Relaxed crystal structures

Hf2AlB6 (P6/mmm), relaxed in r2SCAN:
{"group": "P6/mmm", "cell": {"a": 3.082, "c": 10.333}, "sites": [["Al", "1a", 0, 0, 0], ["Hf", "2e", 0, 0, 0.3334], ["B", "4h", "1/3", "2/3", 0.1559], ["B", "2d", "1/3", "2/3", 0.5]]}

HfW8Al (P4/m), relaxed in r2SCAN:
{"group": "P4/m", "cell": {"a": 7.114, "c": 3.208}, "sites": [["Hf", "1a", 0, 0, 0], ["Al", "1d", 0.5, 0.5, 0.5], ["W", "4j", 0.1958, 0.3972, 0], ["W", "4k", 0.3101, 0.1112, 0.5]]}

W9Al (P4/m), relaxed in r2SCAN:
{"group": "P4/m", "cell": {"a": 7.048, "c": 3.177}, "sites": [["W", "1a", 0, 0, 0], ["Al", "1d", 0.5, 0.5, 0.5], ["W", "4j", 0.1953, 0.3979, 0], ["W", "4k", 0.301, 0.1054, 0.5]]}

HfW8Al (C2/m), relaxed in r2SCAN:
{"group": "C2/m", "cell": {"a": 13.124, "b": 4.516, "c": 5.524, "beta": 98.26}, "sites": [["Hf", "2a", 0, 0, 0], ["Al", "2c", 0, 0, 0.5], ["W", "4i", 0.2011, 0, 0.3939], ["W", "4i", 0.2002, 0, 0.8938], ["W", "4i", 0.3986, 0, 0.7857], ["W", "4i", 0.3981, 0, 0.2913]]}

HfMo8Al (C2/m), relaxed in r2SCAN:
{"group": "C2/m", "cell": {"a": 13.074, "b": 4.464, "c": 5.536, "beta": 97.93}, "sites": [["Hf", "2a", 0, 0, 0], ["Al", "2c", 0, 0, 0.5], ["Mo", "4i", 0.2011, 0, 0.3931], ["Mo", "4i", 0.2004, 0, 0.8942], ["Mo", "4i", 0.3982, 0, 0.781], ["Mo", "4i", 0.3963, 0, 0.2907]]}

HfTa8Al (C2/m), relaxed in r2SCAN:
{"group": "C2/m", "cell": {"a": 13.645, "b": 4.669, "c": 5.743, "beta": 96.61}, "sites": [["Hf", "2a", 0, 0, 0], ["Al", "2c", 0, 0, 0.5], ["Ta", "4i", 0.2013, 0, 0.4029], ["Ta", "4i", 0.2052, 0, 0.9019], ["Ta", "4i", 0.3978, 0, 0.7872], ["Ta", "4i", 0.3989, 0, 0.2899]]}

Hf7Al3B20 (P6/mmm), relaxed in r2SCAN:
{"group": "P6/mmm", "cell": {"a": 3.086, "c": 34.532}, "sites": [["Al", "1a", 0, 0, 0], ["Al", "2e", 0, 0, 0.2992], ["Hf", "2e", 0, 0, 0.0997], ["Hf", "2e", 0, 0, 0.1994], ["Hf", "2e", 0, 0, 0.3989], ["Hf", "1b", 0, 0, 0.5], ["B", "4h", "1/3", "2/3", 0.0467], ["B", "4h", "1/3", "2/3", 0.1496], ["B", "4h", "1/3", "2/3", 0.2525], ["B", "4h", "1/3", "2/3", 0.3459], ["B", "4h", "1/3", "2/3", 0.4493]]}

Hf7Al3B20 (P6/mmm), relaxed in PBEsol:
{"group": "P6/mmm", "cell": {"a": 3.08, "c": 34.282}, "sites": [["Al", "1a", 0, 0, 0], ["Al", "2e", 0, 0, 0.2993], ["Hf", "2e", 0, 0, 0.0998], ["Hf", "2e", 0, 0, 0.1995], ["Hf", "2e", 0, 0, 0.3991], ["Hf", "1b", 0, 0, 0.5], ["B", "4h", "1/3", "2/3", 0.0471], ["B", "4h", "1/3", "2/3", 0.1497], ["B", "4h", "1/3", "2/3", 0.2522], ["B", "4h", "1/3", "2/3", 0.3465], ["B", "4h", "1/3", "2/3", 0.4494]]}

Hf7Al3B20 (P-6m2), relaxed in r2SCAN:
{"group": "P-6m2", "cell": {"a": 3.106, "c": 34.691}, "sites": [["Al", "1c", "1/3", "2/3", 0], ["Al", "2g", 0, 0, 0.1025], ["Hf", "2g", 0, 0, 0.1982], ["Hf", "2g", 0, 0, 0.2983], ["Hf", "2g", 0, 0, 0.3992], ["Hf", "1b", 0, 0, 0.5], ["B", "2g", 0, 0, 0.043], ["B", "2i", "2/3", "1/3", 0.0449], ["B", "2h", "1/3", "2/3", 0.1438], ["B", "2i", "2/3", "1/3", 0.146], ["B", "2h", "1/3", "2/3", 0.2479], ["B", "2i", "2/3", "1/3", 0.2482], ["B", "2h", "1/3", "2/3", 0.3487], ["B", "2i", "2/3", "1/3", 0.3488], ["B", "2h", "1/3", "2/3", 0.4496], ["B", "2i", "2/3", "1/3", 0.4497]]}

Hf3AlB4 (P-6m2), relaxed in r2SCAN:
{"group": "P-6m2", "cell": {"a": 3.146, "c": 11.557}, "sites": [["Al", "1c", "1/3", "2/3", 0], ["Hf", "2g", 0, 0, 0.2032], ["Hf", "1b", 0, 0, 0.5], ["B", "2h", "1/3", "2/3", 0.3493], ["B", "2i", "2/3", "1/3", 0.3484]]}

Hf11Al3B16 (P-6m2), relaxed in r2SCAN:
{"group": "P-6m2", "cell": {"a": 3.143, "c": 41.658}, "sites": [["Al", "1c", "1/3", "2/3", 0], ["Al", "2h", "1/3", "2/3", 0.3613], ["Hf", "2g", 0, 0, 0.0565], ["Hf", "2g", 0, 0, 0.1387], ["Hf", "2g", 0, 0, 0.2226], ["Hf", "2g", 0, 0, 0.3048], ["Hf", "2g", 0, 0, 0.4177], ["Hf", "1b", 0, 0, 0.5], ["B", "2h", "1/3", "2/3", 0.0971], ["B", "2i", "2/3", "1/3", 0.0968], ["B", "2h", "1/3", "2/3", 0.1807], ["B", "2i", "2/3", "1/3", 0.1807], ["B", "2h", "1/3", "2/3", 0.2642], ["B", "2i", "2/3", "1/3", 0.2645], ["B", "2h", "1/3", "2/3", 0.4582], ["B", "2i", "2/3", "1/3", 0.4579]]}

Hf11Al3B16 (P-3m1), relaxed in r2SCAN:
{"group": "P-3m1", "cell": {"a": 3.138, "c": 41.858}, "sites": [["Al", "1a", 0, 0, 0], ["Al", "2d", "2/3", "1/3", 0.3609], ["Hf", "2d", "1/3", "2/3", 0.0569], ["Hf", "2d", "1/3", "2/3", 0.1387], ["Hf", "2d", "1/3", "2/3", 0.2222], ["Hf", "2d", "1/3", "2/3", 0.304], ["Hf", "2c", 0, 0, 0.4178], ["Hf", "1b", 0, 0, 0.5], ["B", "2c", 0, 0, 0.0974], ["B", "2d", "2/3", "1/3", 0.0969], ["B", "2c", 0, 0, 0.1805], ["B", "2d", "2/3", "1/3", 0.1804], ["B", "2c", 0, 0, 0.264], ["B", "2d", "2/3", "1/3", 0.2635], ["B", "2d", "1/3", "2/3", 0.458], ["B", "2d", "2/3", "1/3", 0.4585]]}
